Relaxed structures from a DFT study of Mn substituting for Ni at the coincidence interface of NiAl(110) with O-terminated α-quartz SiO2(0001)

They can include metastable forms and reference structures, such as a clean host or a free molecule. Learned potentials proposed many of the starting structures, and made any amorphous part.

A periodic cell (Al92MnNi91O96Si40, net moment 5 μB), relaxed in r2SCAN with the first 54 atoms held:
320
Lattice="8.5906 0 0 0 20.2483 0 -0.2055 -1.1179 22.9978" pbc="T T T"
Al 0.323 1.729 0.011
Al 5.979 9.548 0.025
Al 0.394 13.598 -0.001
Ni 4.376 11.595 0.145
Ni 4.623 15.631 0.084
Ni 7.573 15.771 0.084
Al 6.074 5.73 0.183
Ni 1.766 19.882 0.2
Ni 4.412 19.917 0.238
Ni 7.407 20.069 0.189
Ni 7.306 3.6 0.286
Ni 2.131 4.267 0.263
Ni 1.568 7.398 0.301
Ni 7.726 11.599 0.334
Ni 4.506 3.777 0.377
Ni 7.671 7.635 0.387
Ni 3.167 9.546 0.438
Ni 1.755 11.624 0.533
O 2.204 10.683 20.132
Si 1.721 12.199 20.113
Si 6.151 -0.818 20.418
Si 1.805 7.101 20.401
Si 5.924 9.851 20.381
Si 6.051 14.707 20.443
Si 1.688 17.089 20.406
Si 5.831 4.633 20.533
Si 1.35 2.234 20.606
O 5.475 0.411 21.19
O 1.165 8.38 21.202
O 6.087 8.532 21.294
O 2.344 15.921 21.348
O 1.01 3.581 21.419
O 5.422 11.062 21.354
O 6.557 13.489 21.383
O 5.229 15.69 21.448
O 6.41 18.176 21.432
O 2.326 6.003 21.451
Al 2.36 9.73 21.535
O 0.728 17.831 21.503
O 6.87 3.853 21.569
O 1.46 12.817 21.64
O 1.416 0.973 21.668
O 4.889 5.296 21.715
Al -0.101 4.444 22.546
Al 3.287 5 22.596
Al 5.874 12.322 22.563
Al 5.809 16.915 22.613
Al 5.644 0.659 22.918
Al 0.334 8.46 22.94
Al 3.006 16.685 22.894
Al 0.069 16.781 22.876
Al 2.833 0.674 22.972
Al 2.891 12.56 22.989
Ni 1.487 14.754 22.977
Ni 4.698 13.74 1.826
Ni 4.657 17.795 1.843
Ni 7.375 17.818 1.779
Ni 7.423 13.743 1.919
Al 3.174 15.753 1.949
Ni 1.733 17.772 1.91
Ni 7.42 1.656 1.996
Al 0.363 3.664 2.024
Al 0.324 15.743 1.978
Al 6.056 15.768 1.986
Al 0.27 19.824 2.041
Ni 1.722 1.566 2.051
Ni 4.562 1.614 2.059
Ni 4.496 5.678 2.067
Ni 7.556 5.66 2.065
Al 3.197 7.742 2.057
Al 6.008 7.656 2.084
Ni 7.48 9.671 2.054
Al 6.046 11.719 2.064
Ni 1.756 13.716 2.095
Al 3.12 19.815 2.118
Al 6 19.867 2.054
Al 3.115 3.603 2.244
Al 6 3.671 2.196
Ni 1.764 5.71 2.18
Ni 4.722 9.717 2.186
Al 3.269 11.7 2.247
Al 0.371 7.71 2.266
Ni 1.69 9.732 2.311
Al 0.282 11.73 2.316
Al 0.273 17.779 3.943
Al 6.027 13.768 4.049
Ni 1.75 15.759 3.972
Ni 4.618 15.792 3.999
Ni 7.45 15.772 4.024
Al 3.171 17.783 3.96
Al 6.033 17.804 3.972
Ni 4.591 19.816 4.046
Ni 7.456 19.823 4.045
Al 0.279 1.606 4.063
Al 3.138 1.596 4.114
Al 6.028 1.611 4.084
Ni 7.495 3.632 4.096
Al 0.315 5.662 4.14
Al 6.034 5.653 4.104
Ni 4.609 7.667 4.083
Ni 7.442 7.664 4.11
Al 0.293 13.769 4.112
Al 3.221 13.765 4.079
Ni 1.685 19.818 4.07
Ni 1.68 3.63 4.161
Ni 4.586 3.631 4.155
Al 3.16 5.664 4.16
Ni 1.795 7.701 4.168
Al 0.284 9.718 4.213
Al 3.214 9.712 4.195
Al 6.067 9.703 4.158
Ni 1.777 11.732 4.229
Ni 4.664 11.726 4.206
Ni 7.417 11.763 4.209
Ni 1.719 17.814 5.949
Ni 4.559 17.829 6.012
Ni 7.477 17.784 6.008
Al 6.03 19.841 6.045
Ni 1.674 1.608 6.133
Ni 7.479 1.618 6.121
Ni 4.598 1.652 6.101
Al 3.115 3.647 6.149
Ni 4.604 5.638 6.149
Ni 7.49 5.673 6.144
Al 6.031 7.679 6.131
Ni 1.779 13.751 6.133
Al 0.34 15.779 6.069
Al 3.146 15.788 6.065
Al 6.017 15.792 6.069
Al 0.278 19.828 6.087
Al 3.135 19.849 6.07
Al 6.064 3.644 6.15
Al 0.304 3.66 6.187
Ni 1.714 5.701 6.177
Al 0.308 7.71 6.159
Al 3.197 7.694 6.152
Ni 1.745 9.743 6.211
Ni 4.634 9.712 6.215
Ni 7.462 9.722 6.179
Al 3.206 11.747 6.212
Al 0.298 11.753 6.226
Al 6.05 11.762 6.236
Ni 4.609 13.776 6.162
Ni 7.451 13.786 6.164
Ni 4.587 -0.386 8.021
Al 0.321 17.814 8.009
Al 3.108 17.846 8.011
Al 5.991 17.834 7.976
Al 3.129 1.626 8.062
Al 6.041 1.6 8.083
Ni 4.537 3.653 8.113
Al 3.155 5.679 8.141
Al 6.081 5.669 8.103
Ni 1.792 7.721 8.129
Ni 7.435 7.719 8.132
Al 0.366 13.782 8.109
Ni 4.522 15.812 8.115
Ni 7.507 15.798 8.091
Ni 7.45 19.85 8.093
Ni 1.681 -0.38 8.16
Al 0.284 1.627 8.172
Ni 7.546 3.667 8.223
Al 0.281 5.733 8.222
Ni 4.604 7.692 8.154
Al 0.294 9.719 8.202
Al 3.187 9.714 8.185
Al 6.066 9.734 8.172
Ni 1.786 11.765 8.249
Al 3.218 13.764 8.212
Al 5.989 13.789 8.226
Ni 1.716 3.678 8.28
Ni 4.62 11.724 8.262
Ni 7.435 11.781 8.331
Ni 1.776 15.769 8.264
Ni 7.377 17.883 9.835
Ni 4.573 1.679 9.918
Ni 4.574 17.795 9.864
Ni 1.791 1.651 10.015
Ni 7.387 1.713 10.037
Al 5.978 3.661 10.044
Ni 1.763 5.688 10.025
Ni 4.664 5.74 9.96
Ni 4.667 9.687 10.024
Ni 7.579 13.786 9.954
Ni 1.679 17.926 10.004
Ni 7.4 5.641 10.144
Ni 0.322 7.666 10.055
Ni 7.44 9.64 10.098
Ni 1.736 9.723 10.053
Ni 1.732 13.706 10.086
Mn 6.03 15.763 10.095
Al 3.269 -0.377 10.151
Ni 5.938 -0.399 10.179
Al 6.077 7.701 10.227
Al 0.331 11.731 10.337
Al 3.238 11.653 10.342
Al 0.276 15.96 10.271
Al 0.079 -0.324 10.366
Al 3.142 7.702 10.422
Al 3.125 15.904 10.38
Al 3.24 3.72 10.479
Al 6.028 11.798 10.549
Al 0.38 3.629 10.608
O 4.527 12.408 11.613
O 7.623 11.285 11.685
O 3.103 14.605 11.675
Al 6.083 18.1 11.847
O -0.043 15.398 11.931
Al 5.616 1.109 11.972
Al 0.933 8.02 12.212
Al 1.347 18.447 12.25
O 0.223 -0.386 12.315
O 3.635 4.148 12.258
O 0.643 4.184 12.319
Al 5.264 5.389 12.285
O 7.072 5.592 12.301
O 2.759 7.953 12.298
O 4.562 17.352 12.421
Si 3.893 13.554 12.652
O 7.096 1.553 12.782
O 7.163 17.451 13.039
O 2.707 19.191 13.03
O 4.438 1.71 13.101
O 0.447 9.413 13.097
Si 8.345 5.182 13.188
O 4.981 6.84 13.161
Si 8.132 10.716 13.172
Si 8.128 16.21 13.237
Si 8.246 0.681 13.441
Si 4.011 3.167 13.505
Si 3.818 7.822 13.547
O 5.075 14.327 13.475
Si 3.949 18.331 13.531
O 0.626 6.602 13.697
O 2.921 12.742 13.7
O 0.962 17.136 13.655
O 0.385 11.95 13.816
O 5.214 19.338 13.848
O 5.301 4.168 13.935
O 0.818 1.655 13.98
O 4.409 9.261 13.996
O 6.79 10.397 13.989
O 7.527 15.151 14.313
O 7.792 4.594 14.609
O 7.629 -0.188 14.685
O 2.944 3.089 14.708
Si 1.74 12.167 14.683
O 2.982 7.176 14.772
Si 6.059 14.583 14.761
O 3.392 17.478 14.81
Si 5.704 9.639 14.89
Si 1.816 17.277 15.104
Si 6.148 -0.627 15.159
Si 1.756 2.097 15.205
Si 6.313 4.39 15.225
Si 1.452 6.934 15.166
O 2.036 10.754 15.441
O 6.198 13.162 15.51
O 6.295 8.293 15.579
O 0.938 8.307 15.845
O 1.483 13.258 15.845
O 5.465 15.676 15.799
O 1.506 15.884 15.78
O 2.285 0.74 15.887
O 1.251 18.52 15.943
O 5.437 0.56 15.979
O 5.827 5.694 16.028
O 5.287 10.69 16.032
O 6.167 18.27 16.009
O 6.22 3.081 16.13
O 1.399 5.655 16.129
O 0.981 2.984 16.317
Si 1.548 9.662 16.551
Si 5.725 12.112 16.648
Si 6.055 7.154 16.698
Si 1.534 14.592 16.733
Si 1.755 -0.457 16.826
Si 5.78 16.916 16.794
Si 5.685 1.804 16.964
Si 1.242 4.366 17.107
O 2.834 9.259 17.435
O 4.403 12.623 17.408
O 0.371 10.261 17.485
O 7.389 7.05 17.616
O 4.766 7.498 17.596
O 2.897 14.712 17.589
O 0.496 0.035 17.695
O 4.278 2.185 17.663
O 6.945 11.942 17.672
O 0.213 14.65 17.663
O 7.101 16.642 17.68
O 4.446 17.132 17.694
O 3.02 19.36 17.71
O 6.803 1.398 18.032
O 2.588 4.214 18.027
O -0.108 4.629 17.969
Si 3.865 8.544 18.443
Si 3.85 13.726 18.437
Si 8.054 11.134 18.508
Si 8.171 15.836 18.564
Si 3.891 18.352 18.612
Si 8.075 0.721 18.742
Si 7.953 5.984 18.689
Si 3.611 3.166 18.754
O 0.832 16.723 19.082
O 4.813 9.602 19.204
O 0.364 12.268 19.247
O 5.121 14.41 19.152
O 5.213 19.067 19.157
O 0.649 6.573 19.431
O 0.216 1.931 19.516
O 4.855 3.888 19.506
O 3.049 7.686 19.554
O 7.324 10.208 19.615
O 2.917 13.111 19.578
O 6.743 5.655 19.704
O 7.596 -0.405 19.787
O 2.779 2.33 19.854
O 7.43 15.332 19.89
O 2.96 17.923 19.854

A periodic cell (Al92MnNi91O96Si40, net moment 4.5 μB), relaxed in r2SCAN with the first 54 atoms held:
320
Lattice="8.5906 0 0 0 20.2483 0 -0.2055 -1.1179 22.9978" pbc="T T T"
Al 0.323 1.729 0.011
Al 5.979 9.548 0.025
Al 0.394 13.598 -0.001
Ni 4.376 11.595 0.145
Ni 4.623 15.631 0.084
Ni 7.573 15.771 0.084
Al 6.074 5.73 0.183
Ni 1.766 19.882 0.2
Ni 4.412 19.917 0.238
Ni 7.407 20.069 0.189
Ni 7.306 3.6 0.286
Ni 2.131 4.267 0.263
Ni 1.568 7.398 0.301
Ni 7.726 11.599 0.334
Ni 4.506 3.777 0.377
Ni 7.671 7.635 0.387
Ni 3.167 9.546 0.438
Ni 1.755 11.624 0.533
O 2.204 10.683 20.132
Si 1.721 12.199 20.113
Si 6.151 -0.818 20.418
Si 1.805 7.101 20.401
Si 5.924 9.851 20.381
Si 6.051 14.707 20.443
Si 1.688 17.089 20.406
Si 5.831 4.633 20.533
Si 1.35 2.234 20.606
O 5.475 0.411 21.19
O 1.165 8.38 21.202
O 6.087 8.532 21.294
O 2.344 15.921 21.348
O 1.01 3.581 21.419
O 5.422 11.062 21.354
O 6.557 13.489 21.383
O 5.229 15.69 21.448
O 6.41 18.176 21.432
O 2.326 6.003 21.451
Al 2.36 9.73 21.535
O 0.728 17.831 21.503
O 6.87 3.853 21.569
O 1.46 12.817 21.64
O 1.416 0.973 21.668
O 4.889 5.296 21.715
Al -0.101 4.444 22.546
Al 3.287 5 22.596
Al 5.874 12.322 22.563
Al 5.809 16.915 22.613
Al 5.644 0.659 22.918
Al 0.334 8.46 22.94
Al 3.006 16.685 22.894
Al 0.069 16.781 22.876
Al 2.833 0.674 22.972
Al 2.891 12.56 22.989
Ni 1.487 14.754 22.977
Ni 4.699 13.74 1.833
Ni 4.66 17.796 1.836
Ni 7.375 17.818 1.77
Ni 7.427 13.745 1.935
Al 3.175 15.748 1.949
Ni 1.736 17.772 1.9
Ni 7.419 1.656 1.993
Al 0.362 3.666 2.026
Ni 7.48 9.671 2.045
Al 0.327 15.74 1.974
Al 6.058 15.766 1.985
Al 0.27 19.829 2.034
Al 6.002 19.87 2.049
Ni 1.722 1.566 2.052
Ni 4.565 1.617 2.058
Ni 4.493 5.681 2.063
Ni 7.556 5.667 2.066
Al 3.197 7.746 2.053
Al 6.003 7.66 2.078
Al 6.049 11.723 2.079
Ni 1.755 13.713 2.11
Al 3.122 19.819 2.113
Al 3.115 3.604 2.244
Al 6.003 3.675 2.197
Ni 1.764 5.712 2.178
Ni 4.719 9.725 2.184
Al 0.374 7.716 2.263
Ni 1.693 9.74 2.312
Al 0.278 11.734 2.327
Al 3.269 11.709 2.26
Al 0.272 17.784 3.911
Al 3.181 17.784 3.936
Ni 1.746 15.762 3.969
Ni 4.623 15.787 3.997
Ni 7.459 15.771 4.015
Al 6.04 17.802 3.958
Ni 4.599 19.819 4.035
Ni 7.46 19.828 4.038
Al 0.28 1.615 4.064
Al 3.141 1.601 4.112
Al 6.034 1.616 4.083
Ni 7.494 3.643 4.102
Al 0.315 5.667 4.137
Al 6.032 5.658 4.101
Ni 4.604 7.672 4.072
Ni 7.438 7.673 4.098
Al 6.063 9.712 4.149
Al 0.292 13.768 4.141
Al 3.216 13.763 4.105
Al 6.036 13.769 4.076
Ni 1.685 19.829 4.053
Ni 1.681 3.637 4.163
Ni 4.589 3.634 4.156
Al 3.162 5.667 4.159
Ni 1.801 7.706 4.162
Al 0.284 9.724 4.207
Al 3.215 9.722 4.198
Ni 4.671 11.739 4.238
Ni 1.765 11.737 4.252
Ni 7.423 11.769 4.253
Ni 1.714 17.83 5.884
Al 3.134 15.783 6.046
Ni 4.569 17.825 5.977
Ni 7.505 17.788 5.973
Al 6.042 19.841 6.034
Al 3.139 19.855 6.045
Ni 1.679 1.617 6.139
Ni 4.607 1.647 6.1
Ni 7.482 1.621 6.132
Al 3.12 3.647 6.146
Ni 7.489 5.68 6.142
Al 0.311 7.707 6.141
Al 3.195 7.7 6.146
Al 6.022 7.675 6.117
Ni 7.449 9.696 6.144
Al 0.36 15.777 6.073
Al 6.038 15.784 6.072
Al 0.287 19.841 6.077
Al 6.065 3.643 6.153
Al 0.303 3.662 6.188
Ni 4.604 5.642 6.152
Ni 1.712 5.701 6.172
Ni 4.644 9.72 6.213
Ni 1.736 9.752 6.206
Al 3.209 11.751 6.228
Ni 1.752 13.739 6.191
Ni 4.621 13.778 6.19
Ni 7.468 13.788 6.249
Al 0.277 11.758 6.279
Al 6.065 11.778 6.294
Al 3.092 17.842 7.935
Al 6.025 17.802 7.916
Ni 4.463 15.824 8.049
Al 0.364 17.835 7.981
Ni 4.586 19.846 7.989
Al 3.144 1.624 8.059
Al 6.047 1.587 8.092
Ni 4.537 3.648 8.114
Al 3.15 5.676 8.13
Al 6.08 5.66 8.103
Ni 1.774 7.717 8.116
Ni 4.603 7.683 8.143
Ni 7.439 7.703 8.093
Ni 7.622 15.816 8.077
Ni 7.463 19.847 8.092
Ni 1.706 -0.365 8.154
Al 0.284 1.624 8.181
Ni 7.546 3.655 8.23
Al 0.28 5.721 8.222
Al 0.274 9.743 8.165
Al 3.181 9.711 8.171
Al 6.072 9.74 8.167
Al 3.209 13.754 8.227
Ni 1.72 3.664 8.266
Ni 4.617 11.739 8.288
Ni 1.805 11.759 8.26
Al 0.339 13.761 8.254
Al 5.976 13.896 8.335
Ni 1.799 15.739 8.33
Ni 7.312 11.89 8.557
Ni 4.573 17.836 9.741
Ni 6.046 15.905 9.837
Ni 7.39 17.923 9.774
Ni 4.58 1.674 9.923
Ni 1.801 1.646 10.012
Al 5.975 3.645 10.047
Ni 1.775 5.649 10.017
Ni 4.65 5.723 9.956
Ni 4.638 9.585 10.009
Ni 7.484 9.559 10.044
Ni 1.697 9.664 10.028
Ni 1.78 17.956 9.981
Ni 5.923 -0.43 10.146
Ni 7.39 1.693 10.065
Ni 7.393 5.602 10.142
Ni 0.313 7.615 10.055
Al 3.308 -0.368 10.162
Al 6.082 7.661 10.216
Ni 1.786 13.654 10.163
Al 0.356 16.153 10.25
Al 0.117 -0.332 10.345
Al 3.108 7.659 10.44
Al 0.354 11.64 10.351
Al 3.225 11.576 10.36
Al 3.347 15.858 10.398
Al 3.243 3.697 10.483
Al 0.384 3.615 10.619
Mn 7.495 14.014 10.561
Al 5.977 11.467 10.675
O 4.541 12.32 11.64
O 3.124 14.534 11.66
Al 5.964 17.652 11.686
O 7.585 11.542 11.793
O -0.041 15.314 11.846
Al 5.574 1.047 11.977
Al 0.899 8.114 12.197
Al 1.373 18.416 12.225
O 0.235 -0.433 12.286
O 3.64 4.123 12.259
O 0.636 4.205 12.32
Al 5.244 5.382 12.287
O 7.051 5.597 12.301
O 2.721 7.98 12.315
O 4.482 17.208 12.538
O 7.104 1.497 12.691
Si 3.912 13.491 12.651
O 7.134 17.332 12.941
O 4.457 1.694 13.136
O 4.944 6.839 13.146
O 0.395 9.511 13.073
O 2.699 19.142 13.057
Si 8.332 5.203 13.186
Si 8.095 10.82 13.219
Si 8.134 16.137 13.191
Si 8.241 0.64 13.399
Si 4.01 3.151 13.515
O 5.099 14.261 13.467
Si 3.792 7.826 13.551
O 0.945 17.066 13.626
Si 3.939 18.286 13.582
O 0.594 6.626 13.703
O 2.927 12.713 13.712
O 5.286 4.168 13.947
O 0.369 12.002 13.919
O 5.171 19.318 13.877
O 0.795 1.631 13.958
O 4.397 9.258 14.008
O 6.75 10.441 14.006
O 7.554 15.056 14.25
O 7.608 -0.206 14.644
O 7.782 4.597 14.602
O 2.92 3.071 14.695
Si 1.763 12.164 14.729
Si 6.074 14.545 14.749
O 2.966 7.174 14.779
Si 5.686 9.644 14.904
O 3.351 17.47 14.878
Si 6.135 -0.639 15.15
Si 1.77 17.259 15.105
Si 1.73 2.078 15.186
Si 6.308 4.391 15.228
Si 1.432 6.931 15.163
O 2.049 10.736 15.453
O 6.206 13.143 15.53
O 6.298 8.298 15.578
O 0.924 8.306 15.846
O 5.508 15.678 15.757
O 1.448 15.875 15.799
O 2.26 0.723 15.874
O 1.554 13.25 15.9
O 1.182 18.516 15.909
O 5.452 0.555 15.985
O 5.825 5.699 16.027
O 6.191 18.264 16.01
O 6.217 3.083 16.134
O 1.385 5.646 16.12
O 5.267 10.678 16.061
O 0.96 2.973 16.299
Si 1.541 9.651 16.56
Si 6.058 7.157 16.698
Si 5.712 12.102 16.668
Si 1.736 -0.484 16.804
Si 1.547 14.597 16.765
Si 5.805 16.904 16.78
Si 5.691 1.8 16.967
Si 1.233 4.352 17.093
O 2.82 9.245 17.45
O 4.387 12.636 17.404
O 0.362 10.265 17.483
O 7.393 7.047 17.614
O 4.77 7.503 17.596
O 2.915 14.758 17.607
O 0.501 0.019 17.702
O 4.284 2.173 17.67
O 6.926 11.934 17.698
O 0.233 14.618 17.704
O 7.127 16.611 17.656
O 4.486 17.111 17.7
O 3.009 19.299 17.662
O 6.812 1.4 18.034
O 2.584 4.196 18.007
O -0.108 4.622 17.967
Si 3.867 8.541 18.449
Si 3.848 13.739 18.44
Si 8.05 11.13 18.517
Si 8.18 15.824 18.572
Si 3.898 18.334 18.597
Si 8.079 0.715 18.742
Si 7.956 5.979 18.687
Si 3.611 3.162 18.75
O 0.832 16.723 19.083
O 4.812 9.606 19.204
O 5.128 14.403 19.152
O 5.203 19.075 19.157
O 0.359 12.262 19.256
O 0.654 6.572 19.425
O 0.221 1.926 19.513
O 4.85 3.896 19.501
O 3.058 7.683 19.564
O 7.329 10.195 19.621
O 2.907 13.12 19.57
O 6.748 5.653 19.705
O 7.596 -0.409 19.788
O 2.963 17.913 19.842
O 2.781 2.334 19.857
O 7.427 15.342 19.899

A slab (Al92MnNi91O96Si40, net moment 5.7 μB), relaxed in r2SCAN with the first 54 atoms held:
320
Lattice="8.5906 0 0 0 20.2483 0 0 0 36.5" pbc="T T F"
Si 1.721 12.199 15.049
O 2.204 10.683 15.067
Si 1.805 7.101 15.336
Si 5.924 9.851 15.316
Si 1.688 17.089 15.341
Si 6.051 14.707 15.378
Si 6.151 19.43 15.353
Si 1.35 2.234 15.541
Si 5.831 4.633 15.468
O 5.475 0.411 16.125
O 1.165 8.38 16.137
O 6.087 8.532 16.229
O 5.422 11.062 16.289
O 6.557 13.489 16.318
O 2.344 15.921 16.283
O 1.01 3.581 16.354
O 2.326 6.003 16.386
O 5.229 15.69 16.383
O 0.728 17.831 16.438
O 6.41 18.176 16.367
O 6.87 3.853 16.504
Al 2.36 9.73 16.47
O 1.416 0.973 16.603
O 4.889 5.296 16.65
O 1.46 12.817 16.575
Al 8.49 4.444 17.481
Al 3.287 5 17.531
Al 5.874 12.322 17.498
Al 5.809 16.915 17.548
Al 3.006 16.685 17.829
Al 0.069 16.781 17.811
Al 0.117 0.612 17.944
Al 2.833 0.674 17.907
Al 5.644 0.659 17.853
Al 0.334 8.46 17.875
Al 0.188 12.48 17.932
Al 2.891 12.56 17.924
Ni 1.487 14.754 17.912
Al 5.774 8.43 17.958
Ni 4.417 14.513 18.017
Ni 7.367 14.653 18.017
Al 5.869 4.613 18.116
Ni 4.17 10.477 18.078
Ni 1.561 18.764 18.133
Ni 7.201 18.951 18.122
Ni 7.101 2.482 18.219
Ni 1.925 3.15 18.195
Ni 1.363 6.28 18.234
Ni 4.206 18.799 18.171
Ni 4.3 2.659 18.31
Ni 7.466 6.517 18.319
Ni 7.521 10.481 18.267
Ni 2.962 8.428 18.371
Ni 1.549 10.507 18.466
O 3.621 18.62 6.503
O 4.514 12.82 6.594
O 8.096 16.004 6.606
O 0.291 10.149 6.721
O 0.01 0.395 6.842
O 4.612 2.855 6.845
O 8.557 5.293 6.85
O 4.348 7.271 6.87
O 5.251 11.877 7.678
O 0.922 4.363 7.765
O 5.014 16.924 7.787
O 0.912 19.726 7.816
O 5.272 1.831 7.907
O 0.965 9.303 7.918
Si 7.527 16.323 8.049
Si 3.85 18.123 8.015
O 5.217 6.631 8.069
Si 4.05 12.87 8.143
Si 8.335 10.337 8.232
O 6.293 17.476 8.169
Si 8.288 0.37 8.428
Si 4.066 2.821 8.365
Si 8.296 5.201 8.44
Si 3.971 7.627 8.402
O 2.628 12.288 8.579
O 6.916 9.771 8.678
O 6.962 14.955 8.741
O 2.58 17.403 8.697
O 2.62 2.28 8.757
O 7.056 4.423 9.072
O 2.669 7.04 9.105
O 4.365 9.041 9.066
O 0.115 11.643 9.106
O 4.423 14.1 9.108
O 8.554 17.045 9.089
O 4.403 19.228 9.071
O 7.015 19.921 9.056
O 0.128 1.601 9.385
O 4.447 3.981 9.424
O 0.092 6.423 9.422
Si 5.734 9.574 9.749
Si 1.529 12.128 9.747
Si 5.808 14.618 9.796
Si 1.383 17.336 9.762
Si 5.695 19.639 9.929
Si 1.565 2.075 9.953
Si 5.846 4.387 10.13
Si 1.427 6.998 10.13
O 5.404 10.954 10.513
O 1.348 13.518 10.526
O 1.288 18.725 10.61
O 5.353 0.793 10.682
O 1.101 8.477 10.688
O 5.472 15.913 10.692
O 1.327 3.461 10.763
O 5.669 5.839 10.815
O 6.234 8.462 10.814
O 2.007 10.986 10.79
O 6.309 13.432 10.779
O 1.714 16.149 10.813
O 2.147 0.959 10.962
O 6.001 18.516 11.056
O 6.157 3.275 11.268
O 1.823 5.999 11.357
Si 1.654 9.667 11.635
Si 5.829 12.112 11.555
Si 1.588 14.737 11.551
Si 6.063 7.13 11.69
Si 5.788 17.076 11.747
Si 1.777 19.814 11.688
Si 5.725 1.825 11.849
Si 1.515 4.524 11.953
O 3.013 9.156 12.33
O 2.976 14.539 12.374
O 7.461 6.893 12.469
O 7.062 11.632 12.462
O 4.53 12.425 12.473
O 0.283 14.748 12.532
O 3.069 19.318 12.514
O 7.149 16.77 12.58
O 4.381 2.007 12.742
O 0.517 10.005 12.727
O 4.486 17.108 12.728
O 0.579 20.117 12.728
O 6.928 1.281 12.768
O 0.124 4.592 12.815
O 4.872 7.339 12.763
O 2.748 4.113 12.926
Si 3.885 13.627 13.338
Si 3.948 8.473 13.431
Si 8.173 15.882 13.444
Si 8.121 11.024 13.493
Si 3.876 18.37 13.533
Si 8.121 0.661 13.641
Si 8.047 5.869 13.561
Si 3.682 3.058 13.719
O 0.822 16.733 14.042
O 4.851 9.608 14.132
O 5.101 14.361 14.114
O 5.176 19.108 14.118
O 0.359 12.252 14.18
O 0.23 1.899 14.435
O 0.664 6.549 14.374
O 4.873 3.826 14.5
O 2.901 13.115 14.5
O 6.825 5.527 14.576
O 3.068 7.731 14.57
O 7.355 10.218 14.66
O 7.587 19.859 14.744
O 2.796 2.309 14.84
O 7.402 15.33 14.755
O 2.925 17.975 14.787
Ni 7.177 16.692 19.721
Ni 4.482 12.615 19.77
Ni 7.214 12.616 19.829
Ni 1.525 16.649 19.849
Ni 4.453 16.679 19.778
Ni 7.22 0.533 19.925
Al 0.119 14.622 19.905
Al 2.965 14.636 19.875
Al 5.852 14.646 19.905
Ni 1.517 0.44 19.984
Ni 4.357 0.493 19.991
Al 0.157 2.542 19.961
Ni 7.336 4.53 20.027
Ni 4.301 4.556 20.02
Al 5.812 6.53 20.04
Al 2.99 6.613 20.007
Ni 7.275 8.547 19.991
Al 5.839 10.59 19.981
Ni 1.553 12.592 20.02
Al 0.064 18.699 19.984
Al 5.798 18.742 19.99
Al 5.795 2.546 20.13
Ni 1.557 4.578 20.141
Ni 4.521 8.583 20.123
Al 2.917 18.688 20.056
Al 2.913 2.482 20.177
Al 0.157 6.57 20.218
Ni 1.478 8.593 20.243
Al 0.077 10.597 20.238
Al 3.061 10.559 20.167
Ni 1.543 14.63 21.893
Ni 4.413 14.661 21.902
Ni 7.249 14.652 21.929
Al 0.078 16.655 21.904
Al 2.962 16.654 21.909
Al 5.832 16.675 21.91
Al 0.077 0.476 21.997
Al 2.941 0.462 22.046
Al 5.82 0.475 22.017
Ni 7.281 2.497 22.031
Al 0.081 12.642 22.017
Al 3.019 12.635 21.996
Al 5.825 12.642 21.956
Ni 1.488 18.683 22.014
Ni 4.394 18.679 21.995
Ni 7.249 18.696 22
Ni 1.482 2.501 22.087
Ni 4.387 2.5 22.091
Al 0.102 4.529 22.118
Al 2.966 4.533 22.126
Al 5.828 4.521 22.076
Ni 4.41 6.543 22.053
Ni 7.231 6.526 22.096
Ni 1.588 6.56 22.139
Al 3.001 8.571 22.126
Al 5.868 8.564 22.1
Ni 1.572 10.609 22.132
Ni 4.461 10.602 22.104
Ni 7.207 10.629 22.112
Al 0.078 8.573 22.153
Ni 1.499 0.498 24.046
Ni 4.396 0.475 24.041
Ni 7.254 0.469 24.041
Ni 1.562 12.613 24.03
Al 0.106 14.643 23.973
Al 2.962 14.647 23.961
Al 5.826 14.661 23.957
Ni 1.532 16.66 23.955
Ni 4.368 16.684 23.957
Ni 7.26 16.669 23.978
Al 0.105 18.692 24.014
Al 2.932 18.698 24.012
Al 5.815 18.697 24.009
Al 0.081 2.515 24.103
Al 2.949 2.504 24.092
Al 5.839 2.489 24.095
Ni 4.416 4.497 24.144
Al 2.999 6.543 24.146
Al 5.821 6.538 24.137
Al 0.102 6.551 24.127
Ni 4.423 8.565 24.119
Ni 7.264 8.573 24.146
Al 0.102 10.603 24.097
Al 2.994 10.601 24.097
Al 5.841 10.604 24.122
Ni 4.424 12.623 24.084
Ni 7.227 12.632 24.052
Ni 1.527 4.545 24.153
Ni 7.251 4.528 24.166
Ni 1.543 8.579 24.157
Ni 4.368 14.684 25.938
Al 2.932 0.481 26.038
Al 0.108 12.63 26.005
Ni 1.545 14.637 26.013
Ni 7.277 14.681 25.988
Al 0.137 16.657 25.991
Al 2.935 16.675 26.046
Al 5.754 16.698 25.961
Ni 4.313 18.712 25.991
Ni 7.321 18.666 25.972
Al 5.827 0.42 26.083
Al 0.099 0.482 26.066
Ni 1.527 2.51 26.101
Ni 4.393 2.485 26.109
Ni 7.251 2.499 26.119
Ni 1.567 6.56 26.127
Ni 7.246 6.555 26.133
Al 2.996 8.579 26.13
Al 5.824 8.582 26.133
Ni 1.546 10.594 26.095
Ni 4.411 10.601 26.08
Ni 7.276 10.603 26.104
Al 3.013 12.627 26.109
Ni 1.52 18.698 26.087
Al 0.104 4.549 26.188
Al 2.971 4.52 26.151
Al 5.819 4.524 26.185
Ni 4.403 6.552 26.204
Al 0.111 8.549 26.179
Al 5.8 12.678 26.178
Ni 1.519 12.62 27.923
Ni 7.361 12.587 27.948
Ni 5.833 18.641 27.881
Ni 1.559 0.452 27.988
Ni 4.328 0.51 27.987
Ni 7.263 0.516 28.016
Ni 5.795 14.528 27.952
Mn 7.125 16.507 28.046
Ni 4.41 16.6 28.018
Ni 1.562 4.479 28.071
Ni 0.118 6.472 28.104
Ni 1.581 8.626 28.084
Ni 4.396 8.658 28.066
Ni 7.247 8.653 28.083
Al 3.032 14.62 28.079
Ni 1.45 16.688 28.075
Al 0.015 18.764 28.118
Al 0.111 2.469 28.221
Al 2.958 2.495 28.234
Al 5.809 2.46 28.176
Ni 7.25 4.49 28.156
Ni 4.364 4.577 28.168
Al 5.91 6.65 28.225
Al 0.138 10.646 28.213
Al 5.848 10.649 28.151
Al 2.973 10.661 28.16
Al 0.137 14.538 28.156
Al 3.059 18.659 28.161
Al 2.881 6.58 28.271
Al 5.76 20.059 29.739
Al 0.106 8 29.787
Al 5.782 17.404 29.936
Al 5.825 4.552 30.001
Al 0.027 16.705 30.01
